Relaxed structures: P4/nmm LiOH(001) on I4/mmm Sr4As2O(001)

2 cells of LiOH(001) on 1 of Sr4As2O(001), with [1-10] along [010]; the film is strained by −2.4% and −2.4% in the plane and +2.1% along its normal. The learned potential PET-MAD placed the film on the substrate, for up to three pairs of terminations. DFT then relaxed up to 6 Å on each side of the interface, with the rest of the substrate held and the rest of the film rigid, and the same atoms of each slab alone.

The interface (6 As, 20 H, 20 Li, 23 O and 12 Sr atoms), relaxed in r2SCAN+rVV10:
81
Lattice="4.8388 0 0 0 4.8388 0 0 0 57.6" pbc="T T F"
Sr 0.001 0.007 7.062
As 2.416 2.415 7.595
O 0 4.838 9.666
Sr 2.418 0 9.792
Sr 4.836 2.42 9.795
As 2.419 2.419 12.051
Sr 0 0 12.661
Sr 2.419 2.419 15.163
As 0 0 15.772
Sr 2.419 0 17.987
Sr 0 2.419 17.987
O 2.419 2.419 17.987
As 0 0 20.202
Sr 2.419 2.419 20.812
Sr 0 0 23.314
As 2.419 2.419 23.923
Sr 0.002 2.415 26.146
Sr 2.422 4.834 26.146
O 0.003 4.834 26.188
As 2.423 2.412 28.314
Sr 0.006 4.828 28.966
H 1.572 1.536 30.31
H 3.298 3.262 30.31
O 1.167 1.126 31.12
O 3.707 3.666 31.121
Li 0.018 2.396 32
Li 2.437 4.815 32
Li 2.437 2.396 32.084
Li 0.018 4.815 32.108
O 3.642 1.191 32.912
O 1.232 3.601 32.913
H 3.623 1.207 33.872
H 1.251 3.581 33.872
H 1.218 1.168 34.428
H 3.658 3.607 34.428
O 1.228 1.178 35.388
O 3.648 3.598 35.388
Li 0.018 2.387 36.263
Li 2.438 2.388 36.265
Li 0.018 4.807 36.265
Li 2.437 4.807 36.263
O 3.647 1.178 37.14
O 1.228 3.598 37.14
H 3.647 1.18 38.104
H 1.228 3.6 38.104
H 1.229 1.179 38.598
H 3.649 3.599 38.598
O 1.228 1.178 39.561
O 3.648 3.598 39.561
Li 0.018 2.387 40.436
Li 2.438 2.388 40.438
Li 0.018 4.807 40.438
Li 2.437 4.807 40.436
O 3.647 1.178 41.313
O 1.228 3.598 41.313
H 3.647 1.18 42.277
H 1.228 3.6 42.277
H 1.229 1.179 42.771
H 3.649 3.599 42.771
O 1.228 1.178 43.734
O 3.648 3.598 43.734
Li 0.018 2.387 44.609
Li 2.438 2.388 44.611
Li 0.018 4.807 44.611
Li 2.437 4.807 44.609
O 3.647 1.178 45.486
O 1.228 3.598 45.486
H 3.639 1.176 46.446
H 1.22 3.596 46.446
H 1.22 1.173 46.946
H 3.64 3.592 46.946
O 1.233 1.179 47.906
O 3.652 3.598 47.906
Li 0.02 2.388 48.782
Li 2.441 2.388 48.784
Li 0.021 4.808 48.784
Li 2.439 4.807 48.782
O 3.651 1.178 49.655
O 1.232 3.597 49.655
H 3.65 1.172 50.61
H 1.231 3.591 50.61

The strained slab of P4/nmm LiOH(001) alone (20 H, 20 Li and 20 O atoms), relaxed in r2SCAN+rVV10:
60
Lattice="4.8388 0 0 0 4.8388 0 0 0 33.6" pbc="T T F"
H 1.23 1.162 6.627
H 3.649 3.582 6.627
O 1.23 1.166 7.582
O 3.649 3.585 7.582
Li 0.02 2.376 8.454
Li 2.439 2.377 8.455
Li 0.019 4.796 8.455
Li 2.439 4.796 8.454
O 3.65 1.167 9.331
O 1.23 3.586 9.331
H 3.64 1.163 10.291
H 1.221 3.582 10.291
H 1.225 1.171 10.792
H 3.645 3.591 10.792
O 1.231 1.171 11.751
O 3.65 3.59 11.751
Li 0.02 2.38 12.626
Li 2.44 2.381 12.628
Li 0.021 4.8 12.628
Li 2.439 4.799 12.626
O 3.649 1.171 13.503
O 1.23 3.59 13.503
H 3.65 1.173 14.467
H 1.23 3.592 14.467
H 1.232 1.172 14.961
H 3.651 3.592 14.961
O 1.231 1.171 15.924
O 3.65 3.59 15.924
Li 0.02 2.38 16.799
Li 2.44 2.381 16.801
Li 0.021 4.8 16.801
Li 2.439 4.799 16.799
O 3.649 1.171 17.676
O 1.23 3.59 17.676
H 3.65 1.173 18.64
H 1.23 3.592 18.64
H 1.232 1.172 19.134
H 3.651 3.592 19.134
O 1.231 1.171 20.097
O 3.65 3.59 20.097
Li 0.02 2.38 20.972
Li 2.44 2.381 20.974
Li 0.021 4.8 20.974
Li 2.439 4.799 20.972
O 3.649 1.171 21.849
O 1.23 3.59 21.849
H 3.642 1.169 22.809
H 1.222 3.588 22.809
H 1.223 1.166 23.309
H 3.642 3.585 23.309
O 1.236 1.171 24.269
O 3.655 3.591 24.269
Li 0.023 2.38 25.145
Li 2.443 2.381 25.147
Li 0.024 4.801 25.147
Li 2.442 4.8 25.145
O 3.653 1.171 26.018
O 1.234 3.59 26.018
H 3.653 1.164 26.973
H 1.233 3.584 26.973
